Relaxed structures: Fm-3m CaO(100) on R3m GeTe(11-20)

9 cells of CaO(100) on 4 of GeTe(11-20), with [013] along [1-102]; the film is strained by +0.6% and −0.3% in the plane and +0.2% along its normal. The learned potential PET-MAD placed the film on the substrate, for up to three pairs of terminations. DFT then relaxed up to 6 Å on each side of the interface, with the rest of the substrate held and the rest of the film rigid, and the same atoms of each slab alone.

The strained slab of Fm-3m CaO(100) alone (72 Ca and 72 O atoms), relaxed in r2SCAN+rVV10:
144
Lattice="4.6005 6.0019 0 -12.6775 6.0019 0 0 0 30.24" pbc="T T F"
O -1.23 2.09 6.796
O -4.559 2.757 6.796
Ca 0.752 3.424 6.775
Ca -2.576 4.091 6.775
Ca -5.904 4.758 6.775
O 2.734 4.758 6.796
Ca -9.233 5.425 6.775
O -0.594 5.425 6.796
Ca -12.561 6.092 6.775
O -3.922 6.091 6.796
O -7.251 6.758 6.796
Ca 1.388 6.758 6.775
O -10.579 7.425 6.796
Ca -1.94 7.425 6.775
Ca -5.268 8.092 6.775
Ca -8.597 8.759 6.775
O -3.286 9.426 6.796
O -6.615 10.093 6.796
Ca -1.23 2.091 9.133
Ca -4.558 2.757 9.133
O 0.752 3.424 9.123
O -2.576 4.091 9.123
O -5.904 4.758 9.123
Ca 2.735 4.758 9.133
O -9.233 5.425 9.123
Ca -0.594 5.425 9.133
O -12.561 6.092 9.123
Ca -3.922 6.092 9.133
Ca -7.251 6.759 9.133
O 1.388 6.759 9.123
Ca -10.579 7.426 9.133
O -1.94 7.426 9.123
O -5.269 8.092 9.123
O -8.597 8.759 9.123
Ca -3.286 9.426 9.133
Ca -6.615 10.093 9.133
O -1.23 2.091 11.519
O -4.558 2.758 11.519
Ca 0.753 3.425 11.519
Ca -2.576 4.092 11.519
Ca -5.904 4.758 11.519
O 2.735 4.758 11.519
Ca -9.233 5.425 11.519
O -0.594 5.425 11.519
Ca -12.561 6.092 11.519
O -3.922 6.092 11.519
O -7.25 6.759 11.519
Ca 1.389 6.759 11.519
O -10.579 7.426 11.519
Ca -1.94 7.426 11.519
Ca -5.268 8.093 11.519
Ca -8.596 8.76 11.519
O -3.286 9.427 11.519
O -6.614 10.094 11.519
Ca -1.23 2.091 13.92
Ca -4.558 2.758 13.92
O 0.753 3.425 13.92
O -2.576 4.092 13.92
O -5.904 4.758 13.92
Ca 2.735 4.758 13.92
O -9.233 5.425 13.92
Ca -0.594 5.425 13.92
O -12.561 6.092 13.92
Ca -3.922 6.092 13.92
Ca -7.25 6.759 13.92
O 1.389 6.759 13.92
Ca -10.579 7.426 13.92
O -1.94 7.426 13.92
O -5.268 8.093 13.92
O -8.596 8.76 13.92
Ca -3.286 9.427 13.92
Ca -6.614 10.094 13.92
O -1.23 2.091 16.321
O -4.558 2.758 16.321
Ca 0.753 3.425 16.321
Ca -2.576 4.092 16.321
Ca -5.904 4.758 16.321
O 2.735 4.758 16.321
Ca -9.233 5.425 16.321
O -0.594 5.425 16.321
Ca -12.561 6.092 16.321
O -3.922 6.092 16.321
O -7.25 6.759 16.321
Ca 1.389 6.759 16.321
O -10.579 7.426 16.321
Ca -1.94 7.426 16.321
Ca -5.268 8.093 16.321
Ca -8.596 8.76 16.321
O -3.286 9.427 16.321
O -6.614 10.094 16.321
Ca -1.23 2.091 18.722
Ca -4.558 2.758 18.722
O 0.753 3.425 18.722
O -2.576 4.092 18.722
O -5.904 4.758 18.722
Ca 2.735 4.758 18.722
O -9.233 5.425 18.722
Ca -0.594 5.425 18.722
O -12.561 6.092 18.722
Ca -3.922 6.092 18.722
Ca -7.25 6.759 18.722
O 1.389 6.759 18.722
Ca -10.579 7.426 18.722
O -1.94 7.426 18.722
O -5.268 8.093 18.722
O -8.596 8.76 18.722
Ca -3.286 9.427 18.722
Ca -6.614 10.094 18.722
O -1.231 2.091 21.102
O -4.559 2.758 21.102
Ca 0.753 3.424 21.112
Ca -2.576 4.091 21.112
Ca -5.904 4.758 21.112
O 2.733 4.759 21.102
Ca -9.232 5.425 21.112
O -0.595 5.425 21.102
Ca -12.561 6.092 21.112
O -3.923 6.092 21.102
O -7.252 6.759 21.102
Ca 1.389 6.759 21.112
O -10.58 7.426 21.102
Ca -1.94 7.426 21.112
Ca -5.268 8.093 21.112
Ca -8.596 8.76 21.112
O -3.287 9.427 21.102
O -6.616 10.094 21.102
O 0.752 3.422 23.445
O -2.577 4.089 23.445
O -5.905 4.756 23.445
O -9.234 5.423 23.445
O -12.562 6.09 23.445
O 1.387 6.757 23.445
O -1.941 7.424 23.445
O -5.269 8.091 23.445
O -8.598 8.757 23.445
Ca -1.23 2.089 23.476
Ca -4.558 2.756 23.476
Ca 2.735 4.757 23.476
Ca -0.594 5.424 23.476
Ca -3.922 6.09 23.476
Ca -7.251 6.757 23.476
Ca -10.579 7.424 23.476
Ca -3.286 9.425 23.476
Ca -6.615 10.092 23.476
